Relaxed structures from a DFT study of interstitial B at the 30° Shockley partial in Si (Fd-3m)

They can include metastable forms and reference structures, such as a clean host or a free molecule. Learned potentials proposed many of the starting structures, and made any amorphous part.

The defect in the perfect supercell (BSi576, charge +1), relaxed in r2SCAN:
577
Lattice="20.0042 -18.8602 0 20.0042 18.8602 0 0 0 15.3993" pbc="T T T"
Si 20.003 -16.505 -0.001
Si 22.227 -15.72 0
Si 15.558 -13.364 -0.001
Si 22.225 -13.361 0
Si 17.781 -12.576 0
Si 24.452 -12.58 0.003
Si 11.114 -10.218 0
Si 17.78 -10.218 0
Si 24.438 -10.221 -0.001
Si 13.337 -9.431 0
Si 20.002 -9.429 0.001
Si 26.672 -9.445 0.023
Si 13.336 -7.074 0
Si 20.002 -7.072 -0.001
Si 26.663 -7.047 0.045
Si 8.89 -6.289 0
Si 15.558 -6.286 0
Si 22.225 -6.279 0.003
Si 28.965 -6.251 0.018
Si 8.891 -3.931 0
Si 15.558 -3.928 0
Si 22.223 -3.923 0
Si 4.446 -3.146 0
Si 11.114 -3.145 0
Si 17.78 -3.139 0
Si 24.444 -3.135 0.004
Si 4.446 -0.789 0
Si 11.115 -0.788 0
Si 17.78 -0.781 0
Si 24.451 -0.777 0
Si 37.785 -0.789 -0.001
Si -0.001 -0.002 -0.001
Si 6.669 -0.004 0
Si 13.336 0.001 0
Si 20.003 0.005 0
Si 26.675 0.003 0.001
Si 6.669 2.354 0.002
Si 13.339 2.359 0
Si 20.004 2.362 0
Si 26.675 2.36 0
Si 8.895 3.13 0.003
Si 15.559 3.15 0.001
Si 22.227 3.147 0
Si 28.9 3.139 -0.001
Si 35.563 3.138 -0.001
Si 8.904 5.487 0.014
Si 15.559 5.508 0
Si 22.227 5.504 0
Si 28.897 5.497 0
Si 17.782 6.292 -0.001
Si 24.45 6.287 0
Si 31.119 6.285 0
Si 11.146 8.648 0.026
Si 24.45 8.644 0
Si 20.003 9.433 -0.001
Si 26.673 9.428 0
Si 20 11.79 -0.001
Si 26.671 11.786 0
Si 22.224 12.573 0.001
Si 22.227 14.93 0
Si 17.782 15.716 -0.001
Si 18.893 -15.719 1.925
Si 18.892 -13.361 1.924
Si 25.561 -13.365 1.928
Si 14.448 -12.577 1.924
Si 21.115 -12.575 1.926
Si 14.447 -10.218 1.924
Si 21.114 -10.218 1.924
Si 27.795 -10.225 1.943
Si 10.003 -9.432 1.925
Si 16.67 -9.43 1.925
Si 23.339 -9.43 1.931
Si 10.001 -7.074 1.925
Si 16.67 -7.072 1.924
Si 23.328 -7.074 1.927
Si 30.044 -7.079 1.946
Si 12.224 -6.288 1.925
Si 18.892 -6.283 1.925
Si 32.262 -6.287 1.859
Si 5.557 -3.932 1.925
Si 12.225 -3.93 1.925
Si 18.891 -3.925 1.925
Si 25.562 -3.906 1.93
Si 32.228 -3.933 1.92
Si 7.779 -3.146 1.925
Si 14.447 -3.142 1.925
Si 21.113 -3.138 1.926
Si 27.79 -3.143 1.929
Si 34.453 -3.148 1.918
Si 1.11 -0.789 1.924
Si 7.78 -0.788 1.925
Si 14.448 -0.784 1.925
Si 21.115 -0.78 1.925
Si 27.791 -0.785 1.922
Si 34.453 -0.791 1.923
Si 3.333 -0.004 1.924
Si 10.004 -0.005 1.926
Si 16.669 0.005 1.925
Si 23.337 0.005 1.926
Si 30.021 -0.021 1.912
Si 36.675 -0.003 1.924
Si 30.013 2.342 1.918
Si 3.333 2.354 1.925
Si 10.007 2.353 1.929
Si 16.67 2.363 1.925
Si 23.339 2.362 1.925
Si 36.674 2.355 1.924
Si 5.556 3.138 1.926
Si 12.226 3.147 1.923
Si 18.892 3.148 1.925
Si 25.562 3.144 1.925
Si 32.232 3.138 1.923
Si 12.23 5.507 1.925
Si 18.892 5.505 1.924
Si 25.562 5.502 1.925
Si 32.23 5.497 1.924
Si 7.779 6.277 1.928
Si 14.444 6.314 1.913
Si 21.115 6.29 1.925
Si 27.786 6.284 1.925
Si 21.114 8.647 1.924
Si 27.785 8.642 1.925
Si 14.438 8.68 1.904
Si 10.009 9.428 1.934
Si 16.668 9.439 1.921
Si 23.338 9.43 1.925
Si 16.638 11.793 1.903
Si 23.336 11.787 1.925
Si 18.871 12.574 1.914
Si 25.56 12.571 1.926
Si 18.89 14.93 1.923
Si 21.114 15.714 1.924
Si 25.538 -6.256 1.982
Si 20.003 -16.505 3.85
Si 22.226 -15.72 3.85
Si 15.559 -13.361 3.849
Si 17.782 -12.574 3.85
Si 11.115 -10.219 3.849
Si 17.782 -10.217 3.849
Si 13.337 -9.432 3.85
Si 20.004 -9.429 3.85
Si 13.336 -7.074 3.849
Si 15.559 -6.285 3.849
Si 8.891 -3.931 3.85
Si 15.558 -3.927 3.85
Si 22.226 -3.924 3.85
Si 35.562 -3.929 3.847
Si 4.444 -3.147 3.85
Si 31.128 -3.144 3.848
Si 4.444 -0.789 3.85
Si 31.123 -0.788 3.849
Si 37.786 -0.787 3.849
Si 0 -0.002 3.849
Si 6.668 -0.004 3.85
Si 13.336 0.003 3.849
Si 26.677 0 3.849
Si 33.345 -0.002 3.848
Si 13.338 2.362 3.849
Si 26.677 2.357 3.848
Si 33.343 2.355 3.849
Si 22.226 3.148 3.85
Si 28.902 3.134 3.845
Si 35.565 3.142 3.849
Si 15.556 3.157 3.846
Si 15.554 5.518 3.842
Si 28.899 5.494 3.847
Si 17.78 6.294 3.848
Si 31.12 6.284 3.849
Si 17.778 8.65 3.847
Si 13.343 9.44 3.846
Si 20.001 9.434 3.848
Si 13.337 11.794 3.825
Si 19.989 11.79 3.842
Si 15.558 12.575 3.846
Si 22.216 12.572 3.846
Si 22.225 14.93 3.849
Si 17.781 15.716 3.849
Si 22.226 -13.362 3.85
Si 24.448 -12.577 3.851
Si 24.449 -10.22 3.853
Si 26.669 -9.431 3.856
Si 20.001 -7.072 3.85
Si 26.684 -7.075 3.865
Si 8.889 -6.289 3.851
Si 22.223 -6.281 3.854
Si 28.901 -6.278 3.852
Si 28.904 -3.923 3.853
Si 11.114 -3.145 3.85
Si 17.78 -3.138 3.851
Si 24.446 -3.132 3.856
Si 11.115 -0.788 3.851
Si 17.78 -0.78 3.851
Si 24.451 -0.776 3.851
Si 20.003 0.005 3.85
Si 6.668 2.354 3.85
Si 20.003 2.363 3.85
Si 8.891 3.139 3.85
Si 8.895 5.497 3.853
Si 22.226 5.505 3.85
Si 11.116 6.287 3.85
Si 24.45 6.287 3.851
Si 11.125 8.643 3.857
Si 24.449 8.644 3.85
Si 26.673 9.427 3.851
Si 26.67 11.785 3.851
Si 18.893 -15.719 5.775
Si 18.892 -13.361 5.774
Si 25.562 -13.364 5.775
Si 14.449 -12.575 5.775
Si 21.115 -12.575 5.775
Si 14.449 -10.217 5.774
Si 21.114 -10.218 5.774
Si 27.79 -10.22 5.774
Si 10.003 -9.433 5.774
Si 16.672 -9.43 5.774
Si 23.335 -9.43 5.775
Si 10.002 -7.075 5.774
Si 16.669 -7.072 5.774
Si 23.339 -7.073 5.775
Si 30.019 -7.072 5.775
Si 12.226 -6.288 5.774
Si 18.89 -6.283 5.775
Si 25.559 -6.28 5.775
Si 32.239 -6.284 5.775
Si 5.555 -3.932 5.774
Si 12.226 -3.931 5.774
Si 18.892 -3.926 5.774
Si 25.564 -3.923 5.775
Si 32.234 -3.929 5.775
Si 7.779 -3.146 5.775
Si 14.447 -3.141 5.775
Si 21.114 -3.138 5.775
Si 27.786 -3.139 5.775
Si 34.456 -3.144 5.775
Si 1.11 -0.788 5.774
Si 7.78 -0.789 5.774
Si 14.448 -0.782 5.775
Si 21.116 -0.781 5.775
Si 27.789 -0.782 5.775
Si 34.454 -0.787 5.774
Si 3.333 -0.003 5.774
Si 10.002 -0.002 5.774
Si 16.668 0.011 5.775
Si 23.337 0.008 5.775
Si 30.012 -0.002 5.775
Si 36.676 -0.001 5.774
Si 3.333 2.354 5.774
Si 10.004 2.356 5.774
Si 16.666 2.371 5.775
Si 23.339 2.364 5.775
Si 30.01 2.355 5.775
Si 36.675 2.356 5.774
Si 5.556 3.139 5.775
Si 12.226 3.144 5.775
Si 25.565 3.142 5.775
Si 32.233 3.141 5.775
Si 18.891 3.15 5.775
Si 12.229 5.502 5.775
Si 18.889 5.507 5.774
Si 25.563 5.5 5.775
Si 32.231 5.499 5.775
Si 7.779 6.283 5.775
Si 14.448 6.295 5.775
Si 21.113 6.291 5.775
Si 27.788 6.279 5.775
Si 21.111 8.649 5.774
Si 27.786 8.639 5.774
Si 14.449 8.652 5.775
Si 10.005 9.432 5.775
Si 16.672 9.434 5.775
Si 23.335 9.431 5.775
Si 16.665 11.79 5.775
Si 23.327 11.788 5.774
Si 18.888 12.574 5.775
Si 25.554 12.571 5.775
Si 18.89 14.931 5.774
Si 21.114 15.715 5.775
Si 20.003 -16.505 7.7
Si 22.226 -15.72 7.699
Si 15.559 -13.361 7.7
Si 22.225 -13.362 7.699
Si 17.782 -12.574 7.7
Si 24.448 -12.577 7.698
Si 11.115 -10.219 7.7
Si 17.782 -10.217 7.7
Si 24.449 -10.22 7.696
Si 13.337 -9.432 7.7
Si 20.004 -9.429 7.699
Si 26.669 -9.431 7.693
Si 13.336 -7.074 7.7
Si 20.001 -7.072 7.699
Si 26.684 -7.075 7.685
Si 8.889 -6.289 7.699
Si 15.559 -6.285 7.7
Si 22.223 -6.282 7.695
Si 28.901 -6.278 7.697
Si 8.891 -3.931 7.699
Si 15.558 -3.928 7.699
Si 22.226 -3.924 7.7
Si 28.904 -3.923 7.696
Si 35.562 -3.929 7.703
Si 4.444 -3.147 7.699
Si 11.114 -3.145 7.699
Si 17.78 -3.138 7.699
Si 24.446 -3.132 7.693
Si 31.128 -3.144 7.701
Si 4.444 -0.789 7.7
Si 11.115 -0.788 7.698
Si 17.78 -0.78 7.698
Si 24.451 -0.776 7.698
Si 31.123 -0.788 7.7
Si 37.786 -0.787 7.7
Si 0 -0.002 7.7
Si 6.668 -0.004 7.699
Si 13.336 0.003 7.7
Si 20.003 0.005 7.699
Si 26.677 0 7.701
Si 33.345 -0.002 7.701
Si 6.668 2.354 7.699
Si 13.338 2.362 7.7
Si 20.003 2.363 7.699
Si 26.676 2.357 7.701
Si 33.343 2.355 7.7
Si 8.891 3.139 7.699
Si 22.226 3.148 7.699
Si 28.902 3.134 7.704
Si 35.565 3.142 7.7
Si 15.557 3.157 7.703
Si 8.895 5.497 7.696
Si 15.554 5.518 7.707
Si 22.226 5.505 7.699
Si 28.899 5.494 7.702
Si 11.116 6.287 7.699
Si 17.78 6.294 7.701
Si 24.45 6.287 7.699
Si 31.12 6.284 7.7
Si 11.125 8.643 7.693
Si 24.449 8.644 7.699
Si 17.778 8.65 7.702
Si 13.343 9.44 7.703
Si 20.001 9.434 7.701
Si 26.673 9.427 7.699
Si 13.336 11.794 7.724
Si 19.989 11.79 7.707
Si 26.67 11.785 7.698
Si 15.558 12.575 7.704
Si 22.216 12.572 7.703
Si 22.225 14.93 7.7
Si 17.781 15.716 7.701
Si 18.893 -15.719 9.625
Si 18.892 -13.361 9.625
Si 25.561 -13.365 9.621
Si 14.448 -12.577 9.625
Si 21.115 -12.575 9.624
Si 14.447 -10.218 9.625
Si 21.114 -10.218 9.625
Si 27.795 -10.226 9.606
Si 10.003 -9.432 9.624
Si 16.67 -9.43 9.624
Si 23.339 -9.43 9.619
Si 10.001 -7.074 9.624
Si 16.67 -7.073 9.625
Si 23.328 -7.074 9.622
Si 30.044 -7.079 9.603
Si 12.224 -6.288 9.624
Si 18.892 -6.283 9.624
Si 25.538 -6.256 9.568
Si 5.557 -3.932 9.624
Si 12.225 -3.93 9.624
Si 18.891 -3.925 9.624
Si 25.562 -3.906 9.619
Si 32.228 -3.933 9.629
Si 7.779 -3.146 9.624
Si 14.447 -3.142 9.624
Si 21.113 -3.138 9.623
Si 27.79 -3.143 9.62
Si 34.454 -3.148 9.631
Si 1.11 -0.789 9.625
Si 7.78 -0.788 9.624
Si 14.448 -0.784 9.624
Si 21.115 -0.781 9.624
Si 27.791 -0.785 9.627
Si 34.453 -0.791 9.626
Si 3.333 -0.004 9.624
Si 10.004 -0.005 9.623
Si 16.669 0.005 9.624
Si 23.337 0.005 9.623
Si 30.021 -0.021 9.638
Si 36.675 -0.003 9.625
Si 30.013 2.342 9.631
Si 3.333 2.354 9.624
Si 10.007 2.352 9.62
Si 16.67 2.363 9.624
Si 23.339 2.362 9.624
Si 36.674 2.355 9.625
Si 5.556 3.137 9.623
Si 12.226 3.147 9.626
Si 18.892 3.148 9.624
Si 25.562 3.144 9.624
Si 32.232 3.138 9.626
Si 12.23 5.507 9.624
Si 18.892 5.505 9.625
Si 25.562 5.502 9.624
Si 32.23 5.497 9.625
Si 7.779 6.277 9.621
Si 14.444 6.314 9.636
Si 21.115 6.29 9.624
Si 27.786 6.284 9.624
Si 21.114 8.647 9.625
Si 27.785 8.642 9.624
Si 14.438 8.679 9.645
Si 10.009 9.427 9.615
Si 16.668 9.439 9.628
Si 23.338 9.43 9.624
Si 16.638 11.793 9.646
Si 23.336 11.787 9.624
Si 18.871 12.574 9.635
Si 25.56 12.571 9.623
Si 18.89 14.93 9.626
Si 21.114 15.714 9.625
Si 32.262 -6.287 9.69
Si 20.003 -16.505 11.55
Si 22.227 -15.72 11.549
Si 22.225 -13.361 11.549
Si 17.781 -12.576 11.549
Si 24.452 -12.58 11.546
Si 11.114 -10.218 11.549
Si 17.78 -10.218 11.549
Si 13.337 -9.431 11.549
Si 20.002 -9.429 11.548
Si 26.671 -9.445 11.526
Si 13.336 -7.074 11.549
Si 26.663 -7.048 11.505
Si 8.89 -6.289 11.549
Si 15.558 -6.286 11.549
Si 22.225 -6.279 11.547
Si 28.965 -6.251 11.531
Si 8.891 -3.931 11.549
Si 15.558 -3.928 11.549
Si 22.223 -3.923 11.549
Si 4.446 -3.146 11.549
Si 11.114 -3.145 11.549
Si 17.78 -3.139 11.549
Si 24.444 -3.135 11.545
Si 4.446 -0.789 11.549
Si 11.115 -0.788 11.549
Si 17.78 -0.781 11.549
Si 24.451 -0.777 11.549
Si 6.669 -0.004 11.549
Si 13.336 0.001 11.549
Si 20.003 0.005 11.549
Si 26.675 0.003 11.548
Si 6.669 2.354 11.547
Si 13.339 2.359 11.549
Si 20.004 2.362 11.549
Si 26.675 2.36 11.549
Si 8.895 3.13 11.546
Si 15.559 3.149 11.549
Si 22.227 3.147 11.549
Si 28.9 3.139 11.55
Si 8.904 5.487 11.535
Si 15.559 5.508 11.549
Si 22.227 5.504 11.549
Si 28.897 5.497 11.549
Si 17.782 6.292 11.55
Si 24.45 6.287 11.549
Si 31.119 6.285 11.549
Si 11.146 8.648 11.523
Si 24.45 8.644 11.549
Si 26.673 9.428 11.549
Si 20 11.79 11.55
Si 26.671 11.786 11.549
Si 22.224 12.573 11.549
Si 22.227 14.93 11.549
Si 15.558 -13.364 11.55
Si 24.438 -10.221 11.55
Si 20.002 -7.072 11.55
Si 28.916 -3.894 11.556
Si 35.566 -3.933 11.557
Si 31.165 -3.19 11.595
Si 31.133 -0.82 11.567
Si 37.785 -0.789 11.55
Si -0.001 -0.002 11.55
Si 33.344 -0.008 11.553
Si 33.341 2.351 11.551
Si 35.563 3.138 11.55
Si 11.119 6.286 11.554
Si 17.779 8.65 11.552
Si 20.003 9.433 11.55
Si 13.34 9.506 11.576
Si 15.51 12.574 11.576
Si 17.782 15.716 11.55
Si 13.242 11.878 11.748
Si 18.887 -15.726 13.474
Si 18.888 -13.367 13.474
Si 25.552 -13.368 13.474
Si 14.448 -12.575 13.474
Si 21.113 -12.579 13.474
Si 27.801 -10.27 13.474
Si 14.447 -10.218 13.474
Si 21.107 -10.221 13.474
Si 10.003 -9.432 13.474
Si 16.67 -9.43 13.474
Si 23.33 -9.433 13.474
Si 28.084 -7.755 13.475
Si 10.002 -7.074 13.474
Si 16.669 -7.072 13.474
Si 23.326 -7.078 13.474
Si 30.383 -6.938 13.475
Si 12.225 -6.288 13.474
Si 18.891 -6.283 13.474
Si 25.546 -6.262 13.475
B 32.327 -6.252 13.474
Si 32.251 -4.169 13.474
Si 5.557 -3.932 13.474
Si 12.225 -3.93 13.474
Si 18.89 -3.926 13.474
Si 25.56 -3.904 13.474
Si 34.419 -3.189 13.474
Si 7.779 -3.146 13.474
Si 14.447 -3.142 13.474
Si 21.112 -3.138 13.474
Si 27.785 -3.131 13.474
Si 1.111 -0.788 13.474
Si 7.78 -0.789 13.474
Si 14.448 -0.784 13.474
Si 21.114 -0.78 13.474
Si 27.789 -0.774 13.474
Si 34.436 -0.822 13.474
Si 3.334 -0.004 13.474
Si 10.003 -0.004 13.474
Si 16.669 0.005 13.474
Si 23.337 0.005 13.474
Si 30.018 -0.006 13.474
Si 36.662 -0.021 13.474
Si 36.667 2.342 13.474
Si 3.332 2.353 13.474
Si 10.006 2.353 13.474
Si 16.67 2.363 13.474
Si 23.339 2.362 13.474
Si 30.011 2.353 13.474
Si 5.557 3.133 13.474
Si 12.227 3.142 13.474
Si 18.893 3.148 13.474
Si 25.562 3.144 13.474
Si 32.232 3.141 13.474
Si 12.234 5.5 13.474
Si 18.893 5.505 13.474
Si 25.562 5.502 13.474
Si 32.23 5.499 13.474
Si 7.791 6.214 13.474
Si 14.452 6.295 13.474
Si 21.116 6.29 13.474
Si 27.786 6.284 13.474
Si 21.115 8.647 13.474
Si 27.785 8.642 13.474
Si 14.442 8.651 13.474
Si 10.082 9.437 13.474
Si 16.666 9.439 13.474
Si 23.338 9.43 13.474
Si 16.667 11.798 13.474
Si 23.335 11.787 13.474
Si 18.891 12.575 13.474
Si 25.559 12.571 13.474
Si 18.894 14.931 13.474
Si 21.116 15.715 13.474
Si 13.241 11.878 15.2
Si 28.917 -3.893 15.393
Si 35.566 -3.933 15.391
Si 31.166 -3.19 15.354
Si 31.133 -0.82 15.382
Si 33.344 -0.008 15.395
Si 33.341 2.351 15.397
Si 11.119 6.286 15.394
Si 17.779 8.649 15.397
Si 13.34 9.506 15.372
Si 15.51 12.574 15.373
